Relaxed structures from a DFT study of interstitial Rh at the 1/2⟨110⟩ 60° dislocation in Rh (Fm-3m)

They can include metastable forms and reference structures, such as a clean host or a free molecule. Learned potentials proposed many of the starting structures, and made any amorphous part.

The defect in the perfect supercell (Rh244), relaxed in PBEsol with the first 39 atoms held:
244
Lattice="20.8401 0 1.3369 11.5778 19.6482 1.3369 0 0 8.0214" pbc="T T T"
Rh 6.947 6.549 1.337
Rh 8.49 8.733 1.337
Rh 7.719 4.366 2.674
Rh 9.262 6.549 2.674
Rh 6.175 8.733 2.674
Rh 10.806 8.733 2.674
Rh 24.699 8.733 2.674
Rh 16.981 10.916 2.674
Rh 21.612 10.916 2.674
Rh 18.525 13.099 2.674
Rh 20.068 15.282 2.674
Rh 6.947 6.549 4.011
Rh 8.49 8.733 4.011
Rh 19.296 10.916 4.011
Rh 20.84 13.099 4.011
Rh 7.719 4.366 5.348
Rh 9.262 6.549 5.348
Rh 6.175 8.733 5.348
Rh 10.806 8.733 5.348
Rh 24.699 8.733 5.348
Rh 16.981 10.916 5.348
Rh 21.612 10.916 5.348
Rh 18.525 13.099 5.348
Rh 20.068 15.282 5.348
Rh 6.947 6.549 6.685
Rh 8.49 8.733 6.685
Rh 19.296 10.916 6.685
Rh 20.84 13.099 6.685
Rh 7.719 4.366 8.021
Rh 9.262 6.549 8.021
Rh 6.175 8.733 8.021
Rh 10.806 8.733 8.021
Rh 24.699 8.733 8.021
Rh 16.981 10.916 8.021
Rh 21.612 10.916 8.021
Rh 18.525 13.099 8.021
Rh 20.068 15.282 8.021
Rh 19.296 10.916 9.358
Rh 20.84 13.099 9.358
Rh 6.952 0 1.338
Rh 11.557 0.002 1.338
Rh 3.887 2.189 1.331
Rh 8.493 2.185 1.333
Rh 13.092 2.193 1.337
Rh 5.411 4.369 1.334
Rh 10.03 4.371 1.337
Rh 14.648 4.389 1.343
Rh 11.573 6.554 1.336
Rh 16.197 6.581 1.338
Rh 13.12 8.733 1.336
Rh 10.037 10.905 1.342
Rh 14.668 10.915 1.335
Rh 11.588 13.075 1.338
Rh 13.142 15.258 1.335
Rh 2.397 0.006 1.375
Rh 17.547 2.387 1.428
Rh 11.815 19.531 1.415
Rh 1.565 2.19 2.642
Rh 20.074 2.193 2.64
Rh 30.86 17.446 2.645
Rh 27.78 19.63 2.645
Rh 9.249 0.001 2.671
Rh 13.857 0.002 2.675
Rh 6.195 2.184 2.667
Rh 10.793 2.188 2.673
Rh 15.374 2.197 2.693
Rh 3.096 4.373 2.665
Rh 12.34 4.377 2.673
Rh 21.616 4.373 2.659
Rh 16.958 4.457 2.719
Rh 4.635 6.552 2.671
Rh 13.883 6.566 2.674
Rh 18.519 6.58 2.669
Rh 23.159 6.553 2.671
Rh 15.432 8.743 2.674
Rh 20.066 8.741 2.671
Rh 7.719 10.904 2.681
Rh 12.358 10.897 2.671
Rh 26.238 10.902 2.678
Rh 9.266 13.07 2.69
Rh 13.903 13.086 2.671
Rh 23.144 13.089 2.678
Rh 27.777 13.062 2.686
Rh 10.822 15.246 2.67
Rh 29.342 15.192 2.719
Rh 15.452 15.276 2.672
Rh 24.668 15.261 2.687
Rh 12.38 17.416 2.687
Rh 17 17.462 2.673
Rh 21.604 17.464 2.681
Rh 26.154 17.451 2.722
Rh 6.96 -0.001 4.014
Rh 11.542 0.003 4.002
Rh 16.17 0.008 4.003
Rh 3.886 2.189 3.993
Rh 8.489 2.185 4.009
Rh 13.091 2.196 4.009
Rh 17.729 2.222 4.02
Rh 5.414 4.369 4.003
Rh 10.03 4.369 4.011
Rh 14.642 4.391 4.016
Rh 19.297 4.391 3.981
Rh 11.572 6.552 4.011
Rh 16.191 6.588 4.024
Rh 20.844 6.56 4.003
Rh 13.119 8.732 4.012
Rh 22.384 8.736 4.008
Rh 17.747 8.753 4.006
Rh 10.039 10.895 4.016
Rh 14.667 10.916 4.01
Rh 23.924 10.911 4.014
Rh 11.595 13.06 3.998
Rh 16.214 13.096 4.011
Rh 25.461 13.085 4.018
Rh 13.144 15.257 4.005
Rh 17.757 15.279 4.011
Rh 22.373 15.278 4.019
Rh 26.998 15.257 4.026
Rh 14.695 17.452 4.013
Rh 19.298 17.463 4.013
Rh 23.9 17.458 4.029
Rh 11.616 19.64 4.018
Rh 16.244 19.645 4.019
Rh 28.536 17.433 4.075
Rh 30.043 19.554 4.12
Rh 18.584 0.094 5.239
Rh 9.256 0 5.347
Rh 1.63 2.197 5.3
Rh 6.183 2.184 5.341
Rh 10.786 2.186 5.349
Rh 15.406 2.232 5.335
Rh 20.09 2.214 5.284
Rh 3.118 4.386 5.335
Rh 12.335 4.372 5.35
Rh 21.628 4.389 5.333
Rh 4.642 6.556 5.344
Rh 18.52 6.577 5.332
Rh 23.164 6.561 5.341
Rh 20.067 8.744 5.341
Rh 12.354 10.905 5.347
Rh 13.903 13.082 5.348
Rh 10.828 15.19 5.303
Rh 15.447 15.271 5.349
Rh 30.897 17.425 5.339
Rh 12.412 17.451 5.328
Rh 16.994 17.46 5.349
Rh 13.93 19.645 5.347
Rh 16.965 4.402 5.351
Rh 13.883 6.561 5.351
Rh 15.429 8.751 5.35
Rh 7.719 10.907 5.351
Rh 26.241 10.91 5.351
Rh 9.267 13.067 5.353
Rh 23.151 13.095 5.351
Rh 27.782 13.086 5.356
Rh 24.69 15.274 5.356
Rh 29.329 15.256 5.378
Rh 21.591 17.463 5.355
Rh 26.221 17.457 5.38
Rh 15.971 0.118 6.606
Rh 19.284 4.454 6.64
Rh 10.24 17.26 6.592
Rh 25.389 19.641 6.647
Rh 2.366 -0.001 6.673
Rh 6.952 -0.001 6.685
Rh 11.549 0.001 6.687
Rh 20.845 0.017 6.713
Rh 3.887 2.189 6.677
Rh 8.486 2.184 6.683
Rh 13.096 2.192 6.68
Rh 17.767 2.201 6.713
Rh 5.415 4.37 6.681
Rh 10.028 4.37 6.686
Rh 14.645 4.39 6.687
Rh 11.572 6.554 6.684
Rh 16.198 6.572 6.684
Rh 20.848 6.584 6.672
Rh 13.119 8.733 6.686
Rh 17.749 8.743 6.679
Rh 22.386 8.745 6.681
Rh 10.037 10.902 6.689
Rh 14.667 10.915 6.685
Rh 23.928 10.916 6.686
Rh 11.589 13.067 6.684
Rh 16.214 13.095 6.685
Rh 25.467 13.094 6.688
Rh 13.138 15.259 6.678
Rh 17.757 15.277 6.684
Rh 22.376 15.279 6.688
Rh 27.01 15.274 6.7
Rh 14.694 17.454 6.684
Rh 19.293 17.463 6.689
Rh 23.899 17.459 6.691
Rh 28.551 17.453 6.717
Rh 16.229 19.645 6.684
Rh 20.287 2.485 7.817
Rh 4.659 -0.002 8.02
Rh 9.256 0.001 8.022
Rh 13.842 0 8.033
Rh 1.569 2.191 7.997
Rh 6.186 2.185 8.017
Rh 10.795 2.188 8.02
Rh 15.394 2.213 8.022
Rh 3.113 4.381 8.017
Rh 12.338 4.374 8.022
Rh 16.96 4.42 8.011
Rh 21.696 4.487 8.027
Rh 4.64 6.555 8.022
Rh 13.885 6.558 8.023
Rh 18.52 6.579 8.015
Rh 23.185 6.592 8.013
Rh 15.431 8.743 8.02
Rh 20.066 8.745 8.017
Rh 7.719 10.903 8.026
Rh 12.355 10.905 8.023
Rh 26.24 10.906 8.023
Rh 9.266 13.068 8.028
Rh 13.902 13.089 8.02
Rh 23.146 13.091 8.022
Rh 27.781 13.068 8.024
Rh 10.826 15.227 8.032
Rh 15.448 15.274 8.021
Rh 24.673 15.265 8.026
Rh 29.332 15.255 8.046
Rh 12.392 17.435 8.021
Rh 16.992 17.46 8.024
Rh 21.601 17.462 8.026
Rh 26.218 17.456 8.047
Rh 19.021 0.748 8.619
Rh 29.599 18.892 8.758
Rh 19.294 4.391 9.334
Rh 20.844 6.577 9.356
Rh 17.749 8.746 9.354
Rh 22.381 8.738 9.358
Rh 23.916 10.899 9.36
Rh 16.215 13.095 9.358
Rh 25.438 13.051 9.367
Rh 26.928 15.157 9.352
Rh 17.759 15.278 9.357
Rh 22.371 15.277 9.363
Rh 14.69 17.456 9.363
Rh 19.3 17.464 9.36
Rh 23.899 17.458 9.367
Rh 28.337 17.159 9.566

The defect in the perfect supercell (Rh244), relaxed in PBEsol with the first 30 atoms held:
244
Lattice="20.8401 0 1.3369 11.5778 19.6482 1.3369 0 0 8.0214" pbc="T T T"
Rh 6.947 6.549 1.337
Rh 8.49 8.733 1.337
Rh 9.262 6.549 2.674
Rh 6.175 8.733 2.674
Rh 10.806 8.733 2.674
Rh 21.612 10.916 2.674
Rh 18.525 13.099 2.674
Rh 20.068 15.282 2.674
Rh 6.947 6.549 4.011
Rh 8.49 8.733 4.011
Rh 23.928 10.916 4.011
Rh 20.84 13.099 4.011
Rh 9.262 6.549 5.348
Rh 6.175 8.733 5.348
Rh 10.806 8.733 5.348
Rh 21.612 10.916 5.348
Rh 18.525 13.099 5.348
Rh 20.068 15.282 5.348
Rh 6.947 6.549 6.685
Rh 8.49 8.733 6.685
Rh 23.928 10.916 6.685
Rh 20.84 13.099 6.685
Rh 9.262 6.549 8.021
Rh 6.175 8.733 8.021
Rh 10.806 8.733 8.021
Rh 21.612 10.916 8.021
Rh 18.525 13.099 8.021
Rh 20.068 15.282 8.021
Rh 23.928 10.916 9.358
Rh 20.84 13.099 9.358
Rh 2.35 0.002 1.336
Rh 6.963 0.001 1.334
Rh 11.551 0.003 1.337
Rh 8.49 2.187 1.339
Rh 13.098 2.194 1.343
Rh 17.766 2.205 1.309
Rh 5.415 4.371 1.346
Rh 10.032 4.372 1.337
Rh 14.646 4.394 1.338
Rh 11.573 6.556 1.338
Rh 16.199 6.578 1.339
Rh 13.12 8.736 1.336
Rh 10.037 10.903 1.333
Rh 14.668 10.92 1.337
Rh 11.59 13.07 1.338
Rh 13.138 15.263 1.343
Rh 15.971 0.125 1.423
Rh 3.887 2.191 1.355
Rh 19.285 4.46 1.384
Rh 10.239 17.264 1.423
Rh 29.333 15.257 2.65
Rh 4.668 0 2.664
Rh 9.258 0.002 2.677
Rh 1.566 2.195 2.705
Rh 6.197 2.188 2.681
Rh 10.79 2.19 2.674
Rh 15.406 2.236 2.692
Rh 20.09 2.221 2.737
Rh 3.098 4.377 2.683
Rh 7.727 4.37 2.676
Rh 12.338 4.376 2.674
Rh 16.965 4.407 2.673
Rh 21.629 4.394 2.691
Rh 4.636 6.554 2.678
Rh 13.885 6.565 2.672
Rh 18.52 6.583 2.692
Rh 23.165 6.565 2.682
Rh 20.066 8.749 2.682
Rh 24.702 8.737 2.677
Rh 15.43 8.757 2.673
Rh 7.72 10.907 2.671
Rh 12.355 10.907 2.676
Rh 16.98 10.926 2.676
Rh 26.242 10.907 2.674
Rh 9.267 13.069 2.669
Rh 13.904 13.086 2.674
Rh 23.146 13.094 2.674
Rh 27.782 13.071 2.672
Rh 10.827 15.195 2.717
Rh 15.448 15.276 2.673
Rh 24.674 15.269 2.671
Rh 12.411 17.454 2.692
Rh 16.996 17.464 2.673
Rh 21.602 17.464 2.67
Rh 26.219 17.459 2.651
Rh 18.584 0.101 2.786
Rh 2.4 0.013 3.972
Rh 6.954 0.002 4.01
Rh 11.543 0.005 4.022
Rh 16.17 0.012 4.023
Rh 3.89 2.193 4.016
Rh 8.493 2.187 4.015
Rh 13.092 2.198 4.016
Rh 17.732 2.226 4.005
Rh 5.413 4.371 4.016
Rh 10.034 4.371 4.013
Rh 14.643 4.395 4.009
Rh 19.297 4.397 4.043
Rh 11.574 6.555 4.012
Rh 16.193 6.593 4
Rh 20.845 6.567 4.02
Rh 13.12 8.735 4.01
Rh 22.386 8.74 4.014
Rh 17.748 8.761 4.018
Rh 10.04 10.896 4.006
Rh 14.667 10.921 4.013
Rh 19.296 10.927 4.012
Rh 11.595 13.064 4.023
Rh 16.213 13.102 4.011
Rh 25.468 13.095 4.007
Rh 13.145 15.261 4.014
Rh 17.757 15.281 4.011
Rh 22.376 15.281 4.007
Rh 27.011 15.277 3.996
Rh 14.697 17.457 4.008
Rh 19.296 17.465 4.008
Rh 23.899 17.461 4.007
Rh 28.552 17.456 3.979
Rh 11.619 19.644 4.001
Rh 25.389 19.642 4.051
Rh 4.661 0.002 5.349
Rh 15.378 2.201 5.332
Rh 7.723 4.37 5.349
Rh 16.961 4.461 5.306
Rh 4.642 6.56 5.349
Rh 13.884 6.57 5.35
Rh 15.433 8.749 5.348
Rh 24.701 8.736 5.349
Rh 7.721 10.906 5.341
Rh 26.243 10.913 5.345
Rh 9.268 13.073 5.332
Rh 23.152 13.098 5.345
Rh 27.783 13.088 5.34
Rh 15.451 15.28 5.349
Rh 24.691 15.276 5.34
Rh 29.331 15.259 5.317
Rh 12.383 17.419 5.332
Rh 17 17.463 5.35
Rh 21.593 17.465 5.342
Rh 26.223 17.459 5.319
Rh 9.248 0.003 5.352
Rh 13.861 0.005 5.351
Rh 1.57 2.195 5.372
Rh 6.188 2.188 5.353
Rh 10.794 2.189 5.35
Rh 20.076 2.2 5.381
Rh 3.115 4.385 5.352
Rh 12.341 4.379 5.351
Rh 21.618 4.378 5.364
Rh 18.521 6.587 5.355
Rh 23.16 6.558 5.353
Rh 20.068 8.747 5.352
Rh 12.357 10.899 5.351
Rh 16.979 10.928 5.352
Rh 13.902 13.091 5.351
Rh 10.823 15.249 5.351
Rh 30.897 17.43 5.355
Rh 17.551 2.392 6.6
Rh 28.539 17.434 6.623
Rh 11.818 19.531 6.6
Rh 30.045 19.556 6.575
Rh 2.367 0.003 6.693
Rh 6.953 0.001 6.687
Rh 11.559 0.004 6.685
Rh 3.888 2.192 6.692
Rh 8.49 2.187 6.689
Rh 13.095 2.196 6.687
Rh 5.417 4.372 6.689
Rh 10.03 4.371 6.686
Rh 14.65 4.393 6.68
Rh 19.296 4.399 6.71
Rh 11.573 6.555 6.687
Rh 16.198 6.587 6.685
Rh 20.846 6.585 6.688
Rh 13.119 8.736 6.687
Rh 22.389 8.746 6.686
Rh 17.75 8.753 6.69
Rh 10.038 10.906 6.68
Rh 14.667 10.92 6.687
Rh 19.297 10.924 6.685
Rh 11.589 13.078 6.684
Rh 16.213 13.101 6.685
Rh 25.464 13.089 6.678
Rh 13.142 15.261 6.686
Rh 17.758 15.281 6.686
Rh 22.374 15.281 6.677
Rh 26.999 15.261 6.669
Rh 14.691 17.461 6.68
Rh 19.3 17.465 6.684
Rh 23.903 17.462 6.668
Rh 19.029 0.748 7.419
Rh 4.652 0.001 8.023
Rh 9.259 0.003 8.021
Rh 13.844 0.003 8.015
Rh 6.185 2.186 8.029
Rh 10.797 2.189 8.024
Rh 15.396 2.217 8.023
Rh 3.119 4.389 8.035
Rh 7.721 4.37 8.024
Rh 12.341 4.376 8.023
Rh 16.961 4.427 8.035
Rh 21.699 4.492 8.017
Rh 4.642 6.559 8.026
Rh 13.886 6.562 8.021
Rh 18.521 6.586 8.029
Rh 23.189 6.597 8.03
Rh 15.433 8.748 8.024
Rh 24.71 8.748 8.024
Rh 20.067 8.751 8.026
Rh 7.721 10.905 8.018
Rh 12.355 10.908 8.021
Rh 16.981 10.925 8.024
Rh 26.245 10.91 8.017
Rh 9.267 13.071 8.015
Rh 13.901 13.093 8.024
Rh 23.146 13.094 8.018
Rh 27.78 13.066 8.009
Rh 10.827 15.229 8.01
Rh 29.343 15.197 7.976
Rh 15.448 15.28 8.021
Rh 24.67 15.264 8.009
Rh 12.393 17.439 8.022
Rh 16.993 17.464 8.02
Rh 21.604 17.466 8.016
Rh 26.16 17.451 7.979
Rh 1.629 2.204 8.066
Rh 30.863 17.452 8.051
Rh 27.783 19.635 8.052
Rh 20.283 2.491 8.226
Rh 28.346 17.166 9.155
Rh 20.846 0.02 9.33
Rh 20.849 6.59 9.372
Rh 22.387 8.746 9.364
Rh 17.749 8.75 9.365
Rh 19.297 10.923 9.36
Rh 16.213 13.101 9.358
Rh 25.442 13.06 9.351
Rh 26.931 15.164 9.365
Rh 17.759 15.281 9.359
Rh 22.372 15.279 9.355
Rh 14.694 17.459 9.358
Rh 19.299 17.465 9.356
Rh 23.901 17.461 9.352
Rh 29.599 18.907 9.964
